Relaxed structures from a DFT study of an N vacancy near the interface of Si3N4 on Si(001)

They can include metastable forms and reference structures, such as a clean host or a free molecule. Learned potentials proposed many of the starting structures, and made any amorphous part.

A periodic cell (H18N71Si163, charge -1), relaxed in HSE06:
252
Lattice="11.5491 0 0 0 11.5491 0 0.5542 0.4135 28.1478" pbc="T T T"
N 6.857 3.52 0.029
Si 6.543 8.932 0.006
N 11.4 4.98 0.092
N 6.536 10.62 0.102
H 0.072 5.959 0.219
N 4.032 3.936 0.462
N 4.147 0.208 0.552
Si 9.701 0.439 0.788
Si 9.709 8.462 0.945
Si 9.917 4.53 0.973
Si 2.479 3.448 1.132
Si 5.635 3.796 1.206
Si 2.541 11.512 1.217
Si 2.822 7.718 1.353
Si 5.634 11.4 1.391
Si 5.215 7.829 1.552
Si 9.96 2.349 2.215
Si 2.13 5.653 2.351
Si 9.774 6.376 2.362
Si 5.888 5.802 2.51
Si 9.636 10.191 2.476
Si 5.985 1.907 2.567
Si 2.174 9.641 2.584
Si 2.269 1.796 2.698
Si 5.722 9.678 2.926
Si 8.031 2.155 3.725
Si 0.187 6.053 3.702
Si 0.202 2.144 3.787
Si 7.881 6.049 3.773
Si 0.106 9.882 3.77
Si 3.973 5.773 3.895
Si 7.832 9.848 3.955
Si 4.147 1.929 4.057
Si 3.852 9.741 4.227
Si 0.19 4.107 5.113
Si 7.937 4.077 5.122
Si 0.178 7.926 5.147
Si 0.173 0.224 5.201
Si 7.903 0.269 5.235
Si 7.863 7.887 5.248
Si 4.058 3.928 5.31
Si 3.965 7.706 5.328
Si 4.018 0.127 5.507
Si 9.839 4.061 6.526
Si 9.821 0.185 6.614
Si 2.072 4.036 6.572
Si 6.032 4.037 6.574
Si 5.947 7.848 6.62
Si 2.034 7.853 6.622
Si 9.822 7.865 6.564
Si 2.023 0.208 6.7
Si 6.027 0.192 6.704
Si 9.83 2.158 7.933
Si 9.831 5.954 7.949
Si 2.053 2.162 8.001
Si 5.997 2.156 8.001
Si 2.07 5.939 7.971
Si 5.988 5.938 7.98
Si 2.082 9.774 7.99
Si 5.995 9.767 8.007
Si 9.825 9.774 7.968
Si 4.023 2.168 9.314
Si 7.933 2.164 9.34
Si 4.024 5.968 9.303
Si 7.913 5.958 9.336
Si 4.032 9.786 9.33
Si 11.704 2.164 9.372
Si 11.73 5.943 9.356
Si 0.186 9.756 9.375
Si 7.918 9.755 9.375
Si 4.031 0.202 10.62
Si 7.935 0.207 10.641
Si 11.738 0.189 10.652
Si 4.019 4.085 10.704
Si 7.918 4.079 10.747
Si 4.032 7.856 10.725
Si 11.742 4.077 10.769
Si 7.908 7.827 10.771
Si 11.75 7.827 10.772
Si 5.976 0.229 11.931
Si 2.119 0.228 11.994
Si 9.843 11.714 12.026
Si 2.137 4.1 12.131
Si 5.943 4.1 12.06
Si 9.836 4.095 12.136
Si 5.945 7.839 12.118
Si 2.138 7.841 12.156
Si 9.834 7.798 12.153
Si 5.924 2.131 13.313
Si 6.005 9.881 13.294
Si 2.167 2.13 13.399
Si 9.894 2.105 13.352
Si 9.823 9.785 13.39
Si 2.088 9.873 13.358
Si 5.917 5.928 13.581
Si 2.164 5.944 13.651
Si 9.856 5.932 13.654
Si 7.894 2.042 14.532
Si 4.071 10.016 14.585
Si 11.81 2.12 14.745
Si 7.882 9.75 14.708
Si 4.075 2.184 14.791
Si 11.73 9.809 14.753
Si 7.844 5.872 14.948
Si 4.07 5.937 15.14
Si 11.811 5.938 15.086
Si 7.893 11.748 15.929
Si 4.127 8.233 16.008
Si 4.052 0.274 16.132
Si 7.912 3.756 16.076
Si 11.692 11.755 16.076
Si 7.793 7.887 16.192
Si 11.853 8.019 16.298
Si 11.863 3.861 16.354
Si 4.076 3.791 16.554
H 9.61 9.851 17.086
Si 9.716 0.704 17.306
Si 9.81 3.176 17.32
Si 9.767 8.37 17.333
Si 2.358 8.682 17.436
Si 6.07 11.717 17.383
Si 2.06 11.781 17.445
Si 5.909 8.552 17.493
Si 6.205 3.222 17.633
Si 2.094 3.333 17.995
N 6.143 10.158 18.169
N 2.185 10.25 18.301
N 1.761 1.629 18.528
N 6.3 1.566 18.451
N 2.693 7.417 18.546
H 11.792 5.269 18.718
N 5.595 7.442 18.785
N 9.632 3.983 18.897
N 6.613 4.339 18.936
H 6.344 6.776 18.94
H 6.902 10.119 18.859
N 4.07 5.122 19.398
Si 4.103 6.842 19.401
Si 1.088 7.348 19.443
N 11.201 9.972 19.428
Si 9.983 11.182 19.423
Si 10.033 8.656 19.626
Si 8.127 4.079 19.7
Si 11.092 4.467 19.733
Si 1.297 10.15 19.822
Si 0.826 1.452 20.02
Si 2.502 4.712 20.129
N 8.857 10.084 20.133
N 10.721 0.976 20.174
Si 6.392 1.702 20.21
Si 5.356 4.312 20.18
H 10.086 1.76 20.254
N 0.528 3.148 20.473
N 1.68 6.181 20.592
N 1.601 8.696 20.568
N 7.769 2.641 20.653
N 5.068 2.707 20.676
N 1.594 11.574 20.82
H 6.18 8.756 20.925
N 9.295 7.779 20.994
H 3.897 9.921 21.042
N 8.323 5.074 21.103
N 4.067 7.128 21.174
N 10.849 5.132 21.323
Si 2.45 7.563 21.449
N 5.984 0.583 21.501
H 6.49 5.775 21.625
Si 8.381 9.24 21.553
N 5.75 5.088 21.675
Si 9.512 6.189 21.71
N 6.646 9.262 21.676
N 3.086 4.359 21.774
N 3.997 10.394 21.935
Si 11.252 3.548 21.97
Si 8.294 3.605 21.995
Si 4.884 1.807 22.145
Si 4.242 5.684 22.183
Si 2.657 11.477 22.217
N 9.801 2.797 22.333
Si 5.708 10.586 22.261
N 3.181 1.572 22.369
H 11.58 8.68 22.427
Si 2.513 3.107 22.806
H 11.021 11.54 22.791
N 0.818 3.022 23.13
N 11.277 7.944 23.051
N 2.368 7.996 23.056
N 8.953 9.545 23.223
N 9.225 6.442 23.438
N 8.017 3.794 23.707
N 8.227 0.943 23.845
N 5.44 2.036 23.808
Si 9.789 8.094 23.817
N 2.072 10.817 23.772
N 10.879 11.523 23.799
Si 9.134 2.401 23.856
N 4.193 5.925 23.902
Si 1.074 7.403 23.926
N 6.061 10.819 23.982
N 1.329 5.762 24.1
H 4.428 7.909 24.199
Si 2.652 9.213 24.214
Si 9.218 11.07 24.162
Si 6.59 0.879 24.424
N 3.053 3.512 24.366
Si 8.38 5.313 24.482
H 0.581 5.251 24.555
N 4.283 8.811 24.641
Si 2.809 5.19 24.736
Si 0.792 11.522 24.747
Si 12.002 2.734 24.778
N 7.018 6.257 24.901
N 10.298 2.506 25.029
Si 5.461 5.624 25.007
Si 4.449 2.78 25.052
Si 5.536 9.76 25.243
N 1.396 8.431 25.288
N 1.296 1.471 25.495
N 10.09 8.397 25.541
N 5.205 4.125 25.785
N 8.796 10.827 25.843
N 11.957 4.053 25.877
N 9.123 4.869 26.008
N 11.882 10.711 26.129
N 6.571 0.994 26.173
Si 10.315 3.699 26.222
Si 11.658 9.034 26.227
N 3.918 1.704 26.293
N 6.974 8.817 26.271
Si 8.811 9.215 26.339
Si 6.752 7.05 26.438
N 2.797 5.324 26.481
N 4.75 10.553 26.502
N 5.17 6.507 26.563
Si 2.301 1.695 26.912
H 4 10.029 26.93
Si 5.035 0.608 26.976
Si 7.991 11.921 27.016
Si 1.413 4.541 27.145
Si 4.423 5.05 27.062
H 10.263 3.227 27.609
Si 8.581 5.066 27.669
N 7.779 6.563 27.685
Si 11.986 11.062 27.804
N 9.018 1.304 27.901
N 2.066 3.158 27.925
N 8.829 8.987 28.05
N 11.592 9.242 28.002
N 2.024 11.871 27.982
H 7.745 2.965 28.122
H 8.372 7.299 28.056
H 2.99 8.317 28.074

A periodic cell (H36N143Si326, charge +1), relaxed in HSE06:
505
Lattice="11.5491 11.5491 0 -11.5491 11.5491 0 0.5542 0.4135 28.1478" pbc="T T T"
Si -4.989 8.929 0.035
Si 6.564 8.965 0.03
N -4.673 15.097 0.037
N 6.87 15.07 0.029
N -0.141 5.005 0.098
N -4.996 10.617 0.132
N 6.545 10.653 0.109
N -0.13 16.553 0.116
H 0.086 5.979 0.251
H 0.103 17.527 0.264
N -7.501 15.508 0.492
N 4.048 15.494 0.464
N -7.392 11.756 0.592
N 4.156 11.781 0.561
Si -1.833 11.995 0.815
Si 9.71 12.008 0.804
Si -1.624 4.537 0.968
Si -1.831 8.463 0.961
Si -1.618 16.099 0.987
Si -1.826 20.036 0.964
Si 2.487 3.467 1.146
Si 2.496 15.008 1.144
Si -9.008 11.522 1.236
Si 2.552 11.521 1.228
Si 5.649 15.35 1.209
Si -5.893 15.357 1.223
Si 2.824 7.724 1.346
Si -5.902 11.397 1.424
Si 5.64 11.421 1.405
Si 2.82 19.268 1.351
Si 5.219 7.838 1.549
Si -6.335 7.824 1.558
Si -1.583 2.365 2.22
Si -1.58 13.912 2.224
Si 2.128 5.661 2.349
Si -1.779 6.375 2.364
Si 2.131 17.203 2.351
Si -1.772 17.943 2.372
Si -5.658 5.8 2.513
Si -1.914 10.193 2.487
Si 9.636 10.21 2.49
Si -5.654 17.363 2.515
Si -9.387 9.639 2.581
Si 2.171 9.641 2.579
Si -5.553 13.46 2.575
Si 5.991 13.467 2.576
Si -9.282 13.356 2.703
Si 2.274 13.351 2.704
Si -5.828 9.665 2.942
Si 5.718 9.685 2.926
Si 0.182 6.048 3.696
Si -3.512 13.706 3.727
Si 8.034 13.707 3.725
Si 0.187 17.602 3.702
Si 0.202 2.147 3.789
Si -3.671 6.044 3.772
Si 0.104 9.878 3.767
Si 0.207 13.696 3.789
Si -3.666 17.603 3.774
Si 0.101 21.43 3.773
Si 3.972 5.771 3.888
Si 3.971 17.314 3.89
Si -3.72 9.841 3.96
Si 7.825 9.85 3.954
Si -7.401 13.477 4.054
Si 4.148 13.476 4.059
Si -7.71 9.732 4.224
Si 3.845 9.735 4.222
Si -3.623 4.073 5.119
Si 0.18 4.105 5.111
Si 0.168 7.918 5.137
Si -3.62 15.626 5.116
Si 0.183 15.656 5.112
Si 0.168 19.472 5.144
Si 0.165 0.224 5.196
Si -3.696 7.878 5.244
Si 7.854 7.888 5.243
Si -3.655 11.815 5.228
Si 0.166 11.77 5.192
Si 7.892 11.818 5.229
Si 3.954 7.699 5.319
Si -7.502 15.474 5.301
Si 4.046 15.471 5.307
Si 3.948 19.243 5.319
Si -7.544 11.669 5.495
Si 4.007 11.668 5.499
Si -1.724 4.048 6.517
Si -1.738 7.847 6.549
Si -1.722 15.604 6.515
Si 2.061 4.028 6.562
Si -5.621 7.83 6.601
Si 2.021 7.841 6.609
Si 5.933 7.84 6.604
Si -1.739 11.723 6.597
Si 9.808 11.724 6.601
Si -5.53 15.579 6.558
Si 2.061 15.576 6.566
Si 6.018 15.573 6.566
Si -1.74 19.407 6.554
Si 2.02 19.39 6.616
Si -9.537 11.75 6.689
Si -5.538 11.73 6.685
Si 2.012 11.748 6.688
Si 6.012 11.732 6.69
Si -1.746 2.142 7.92
Si -1.741 5.937 7.934
Si -1.742 9.758 7.941
Si -1.738 13.695 7.912
Si -1.737 17.495 7.934
Si 2.033 2.151 7.988
Si -5.586 5.923 7.964
Si 2.052 5.928 7.96
Si 5.969 5.93 7.959
Si -5.582 9.749 7.974
Si -9.489 9.765 7.974
Si 2.064 9.761 7.97
Si 5.975 9.757 7.984
Si 9.803 9.766 7.953
Si -5.574 13.694 7.976
Si 2.034 13.697 7.989
Si 5.972 13.69 7.988
Si 2.049 17.476 7.964
Si 0.127 2.14 9.349
Si -3.662 5.93 9.313
Si 0.155 5.923 9.335
Si 4.008 5.957 9.283
Si -3.662 9.723 9.327
Si 0.163 9.738 9.345
Si -7.539 9.768 9.302
Si 4.014 9.768 9.302
Si -7.543 13.702 9.291
Si -3.64 13.696 9.307
Si 0.131 13.694 9.349
Si 4.001 13.695 9.3
Si 7.903 13.688 9.325
Si -3.659 17.498 9.309
Si 0.156 17.475 9.34
Si 4.002 17.497 9.289
Si 7.891 9.745 9.352
Si 0.159 21.288 9.354
Si -7.544 11.732 10.588
Si -3.651 11.72 10.577
Si 0.159 11.716 10.621
Si 4.006 11.722 10.597
Si 7.889 11.734 10.633
Si 11.698 11.716 10.631
Si -3.677 4.049 10.725
Si 0.151 4.05 10.739
Si 4.001 4.07 10.675
Si -3.679 7.803 10.731
Si 0.168 7.81 10.739
Si 4.013 7.844 10.699
Si 7.874 7.819 10.741
Si -3.659 15.614 10.705
Si 0.159 15.603 10.746
Si 3.988 15.61 10.687
Si 0.166 19.36 10.749
Si 4.002 19.39 10.697
Si -5.592 11.743 11.882
Si 5.932 11.748 11.933
Si -9.462 11.747 11.95
Si -1.758 11.666 11.958
Si 2.09 11.744 11.955
Si 9.801 11.674 12.007
Si -5.622 15.639 12.026
Si 5.903 15.611 12.048
Si -1.759 4.056 12.104
Si 2.102 4.077 12.076
Si -5.636 7.808 12.081
Si -1.759 7.776 12.106
Si 2.108 7.831 12.11
Si 5.921 7.834 12.096
Si -1.756 15.616 12.1
Si 2.099 15.619 12.103
Si -1.759 19.33 12.119
Si 2.105 19.371 12.121
Si -5.563 9.848 13.246
Si -5.617 13.653 13.247
Si 2.133 2.106 13.335
Si -1.769 9.754 13.345
Si 2.053 9.848 13.329
Si 5.965 9.855 13.308
Si -1.737 13.597 13.268
Si 5.859 13.647 13.317
Si 9.804 13.614 13.326
Si 2.056 21.401 13.324
Si 9.774 9.749 13.381
Si 2.133 13.637 13.355
Si 5.909 5.92 13.546
Si 5.862 17.448 13.548
Si -1.765 5.906 13.592
Si 2.125 5.924 13.575
Si -1.753 17.465 13.606
Si 2.12 17.474 13.606
Si -7.495 9.974 14.524
Si 7.819 13.535 14.544
Si -3.689 13.554 14.523
Si 4.016 9.995 14.583
Si 0.174 13.564 14.606
Si 0.213 2.064 14.664
Si -3.699 9.729 14.671
Si 7.846 9.722 14.725
Si 0.133 9.783 14.707
Si -7.482 13.678 14.681
Si 0.145 21.339 14.722
Si 4.002 13.704 14.801
Si -3.764 5.84 14.908
Si 0.206 5.948 14.974
Si 4.03 5.938 15.044
Si -3.733 17.408 14.95
Si 0.198 17.475 15.005
Si 4.009 17.446 15.105
Si -7.441 8.191 15.95
Si -3.694 11.71 15.924
Si 4.049 8.192 15.986
Si 0.086 11.714 16.032
Si 7.833 11.703 15.975
Si 11.635 11.736 16.048
Si -7.483 11.789 16.044
Si 7.788 15.281 16.049
Si -3.807 7.858 16.137
Si 3.987 11.79 16.146
Si -3.68 15.278 16.067
Si 0.153 15.331 16.11
Si 0.135 3.885 16.2
Si 7.749 7.864 16.227
Si 0.225 7.984 16.234
Si 0.264 19.546 16.259
Si -7.414 15.341 16.387
Si 3.949 15.325 16.567
H -1.972 9.809 17.121
H 9.634 9.891 17.078
Si 2.037 3.106 17.336
Si -1.853 3.18 17.273
Si -1.856 8.318 17.308
Si -9.479 11.732 17.302
Si -1.867 12.224 17.292
Si 9.676 12.275 17.317
Si -1.771 14.691 17.286
Si 2.26 8.605 17.405
Si 5.992 11.648 17.418
Si -5.511 11.681 17.384
Si 1.972 11.738 17.43
Si -1.812 19.963 17.352
Si 2.356 20.219 17.37
Si -5.669 8.512 17.452
Si 5.81 8.451 17.496
Si -5.359 14.725 17.634
Si 6.097 14.731 17.641
Si 1.777 14.838 17.754
N -5.485 10.113 18.163
N 6.021 10.063 18.205
N -9.366 10.253 18.223
N 2.08 10.177 18.276
N -9.684 13.23 18.334
N 2.58 7.273 18.505
N -5.282 13.081 18.463
N 6.237 13.073 18.458
N 1.603 13.158 18.495
N 2.746 19.005 18.548
N 5.439 7.211 18.671
N -5.932 7.359 18.721
N -1.965 4.045 18.821
H 6.212 6.577 18.845
H -5.209 6.653 18.799
H 6.757 10.034 18.916
H -4.759 10.069 18.887
N -1.797 15.547 18.864
N -4.989 15.862 18.935
N 6.518 15.865 18.936
N 1.285 16.076 18.941
H 0.018 18.897 18.913
H -0.154 7.317 19
Si -0.462 4.799 19.421
Si 3.972 6.657 19.379
Si -1.632 11.151 19.415
N 3.938 16.658 19.428
Si 4.145 18.382 19.405
N 3.771 4.889 19.462
N -0.442 9.879 19.454
Si 10.081 11.367 19.486
N -0.328 21.613 19.48
Si 1.213 7.221 19.558
Si -1.753 8.718 19.618
Si 1.346 18.981 19.553
Si -3.379 15.643 19.662
Si 8.069 15.637 19.661
Si -0.265 15.782 19.748
Si -1.649 20.439 19.654
Si 1.224 10.083 19.814
Si 1.348 21.803 19.771
Si 1.093 1.595 19.943
H -1.206 2.025 19.905
N 10.951 12.77 20.028
N -2.821 10.086 20.121
Si 0.768 12.887 20.063
Si -5.14 13.233 20.235
Si 6.379 13.242 20.216
Si -6.287 15.778 20.17
Si 5.26 15.829 20.189
N 8.908 10.276 20.252
N -0.89 12.396 20.259
Si 2.397 16.491 20.264
N 1.063 3.31 20.483
N 1.578 8.626 20.544
H -1.496 13.175 20.486
Si 2.362 4.64 20.552
N -3.766 14.219 20.623
N 7.781 14.182 20.609
N 0.468 14.46 20.648
N 1.686 20.379 20.554
N -9.807 11.676 20.731
N -6.484 14.197 20.719
N 5.04 14.227 20.684
N 1.663 6.182 20.798
N 1.586 11.486 20.81
N 1.702 17.954 20.815
H 3.998 10.197 20.901
H -7.507 10.269 20.896
N -2.296 7.781 20.989
H 6.19 8.683 21.029
N -2.213 19.404 20.966
N -3.245 5.078 21.063
N 4.067 7.077 21.141
H -5.444 8.641 21.118
N -3.172 16.651 21.06
N -0.703 5.14 21.174
N 4.141 18.728 21.176
N -0.617 16.623 21.251
Si 2.507 7.621 21.525
N 5.985 12.127 21.508
H -5.01 17.281 21.453
Si 2.583 19.317 21.53
Si -3.207 9.236 21.607
Si 8.406 9.302 21.621
N -5.512 12.123 21.553
N -5.791 16.65 21.575
H 6.495 17.25 21.6
Si -2.047 6.177 21.678
N 6.674 9.277 21.696
N 5.708 16.619 21.653
Si -1.952 17.754 21.656
N -4.926 9.232 21.764
N 3.029 15.95 21.8
Si -0.186 3.617 21.862
N -7.53 10.418 21.903
N 4.004 10.399 21.9
Si 8.362 15.142 21.934
N 3.188 4.379 22.001
Si -0.314 15.046 22.036
Si -3.252 15.188 21.987
N -1.642 2.842 22.25
Si 4.329 5.711 22.248
Si -8.852 11.505 22.24
Si 2.654 11.464 22.228
Si -6.621 13.342 22.215
Si 4.865 13.34 22.158
Si 4.243 17.259 22.208
Si -5.826 10.585 22.328
Si 5.716 10.593 22.286
N 3.15 13.122 22.364
N -1.786 14.343 22.361
H 0.053 8.746 22.492
N -8.326 13.131 22.459
H 0.065 20.338 22.521
H -0.528 11.573 22.809
H 11.051 11.552 22.797
Si 2.485 14.662 22.824
Si 2.564 3.093 22.947
N 0.853 3.088 23.121
N -0.238 7.959 23.057
N 2.413 8.053 23.102
N -0.232 19.53 23.053
N 2.416 19.635 23.121
N -2.572 9.558 23.229
N 0.805 14.605 23.21
N 8.987 9.565 23.257
N -2.29 6.438 23.408
N -2.27 18.005 23.395
N 8.087 15.337 23.639
N -3.549 15.397 23.696
Si -1.733 8.095 23.824
N -9.46 10.846 23.779
N 2.092 10.832 23.796
N -0.656 11.539 23.818
N 10.905 11.55 23.802
N 8.267 12.517 23.815
N 5.443 13.587 23.803
Si 9.213 13.96 23.791
Si -1.721 19.655 23.834
N 4.271 5.958 23.948
N -3.319 12.509 23.883
N -6.073 13.614 23.861
Si -2.449 13.986 23.894
N 4.203 17.501 23.913
Si 1.111 18.987 23.943
Si 1.106 7.431 23.951
N -5.485 10.835 24.033
N 6.089 10.837 23.991
N 1.39 5.795 24.115
N 1.353 17.346 24.115
Si -2.314 11.093 24.192
Si 9.246 11.102 24.183
H 4.449 7.928 24.255
Si 2.676 9.247 24.29
H 4.425 19.48 24.256
Si 2.67 20.813 24.312
Si 6.622 12.456 24.42
N 3.076 15.075 24.359
N 3.069 3.527 24.494
Si -3.145 5.303 24.457
Si -4.944 12.438 24.482
Si -3.14 16.906 24.477
H 0.645 5.28 24.578
H 0.596 16.838 24.56
N -7.245 8.842 24.687
N 4.314 8.845 24.668
Si 0.483 2.782 24.775
Si 2.862 5.229 24.782
Si 0.804 11.543 24.772
Si 0.437 14.299 24.836
Si 2.823 16.747 24.751
Si 0.81 23.11 24.765
N -4.508 6.252 24.878
N -4.485 17.866 24.913
N -1.211 2.534 24.994
Si 5.481 17.18 25.008
Si 5.525 5.651 25.064
N -1.271 14.09 25.054
Si 4.46 14.337 25.056
Si -7.056 14.351 25.131
N 1.414 8.45 25.319
Si -5.98 9.764 25.303
Si 5.575 9.788 25.273
N 1.41 20.008 25.323
N 1.321 1.508 25.49
N -1.446 8.403 25.545
N 1.298 13.038 25.525
N -1.442 19.969 25.555
N -6.3 15.707 25.837
N 5.222 15.682 25.779
N 0.426 4.095 25.878
N -2.743 10.832 25.863
N 8.817 10.861 25.852
N 0.406 15.628 25.912
N -2.424 4.861 25.987
N -2.416 16.463 26.007
N 0.341 10.723 26.146
N 0.347 22.291 26.139
Si -1.216 3.711 26.209
N -4.963 12.553 26.22
N 6.593 12.571 26.167
Si -1.24 15.285 26.247
N -4.56 8.82 26.274
N 6.999 8.858 26.283
Si 0.117 9.048 26.253
N -7.601 13.258 26.336
N 3.928 13.27 26.3
Si 0.119 20.614 26.256
Si -4.771 7.049 26.428
Si -2.727 9.218 26.352
Si 8.83 9.25 26.354
N 2.827 5.386 26.519
Si 6.795 7.097 26.466
N -6.782 10.557 26.549
N 4.77 10.585 26.512
N 2.816 16.88 26.49
N 5.22 6.537 26.598
N 5.196 18.059 26.554
Si -9.23 13.273 26.926
Si 2.315 13.26 26.935
H -7.496 10.015 27.013
H 4.044 10.05 26.967
Si 8.005 11.954 27.029
Si -6.496 12.159 27.027
Si 5.054 12.187 26.988
Si 4.449 5.094 27.106
Si -3.54 11.924 27.054
Si 4.444 16.605 27.065
Si 1.432 4.578 27.155
Si 1.427 16.11 27.17
H -1.27 3.216 27.585
H -1.326 14.79 27.621
Si -2.955 5.06 27.657
N -3.744 6.563 27.669
Si -2.949 16.646 27.682
N -3.731 18.152 27.709
Si 0.449 11.076 27.825
Si 0.447 22.643 27.822
N 2.085 3.189 27.922
N -2.51 12.86 27.922
N 9.035 12.881 27.909
N 2.078 14.721 27.94
N 0.05 9.252 28.018
N -9.516 11.899 27.989
N 2.037 11.882 27.992
N 0.055 20.824 28.018
H -3.156 7.297 28.052
H 2.997 8.321 28.065
N -2.708 8.983 28.058
N 8.849 9.027 28.062
H -3.787 14.543 28.122
H 7.766 14.517 28.136
H -3.135 18.879 28.087
H 2.997 19.861 28.068
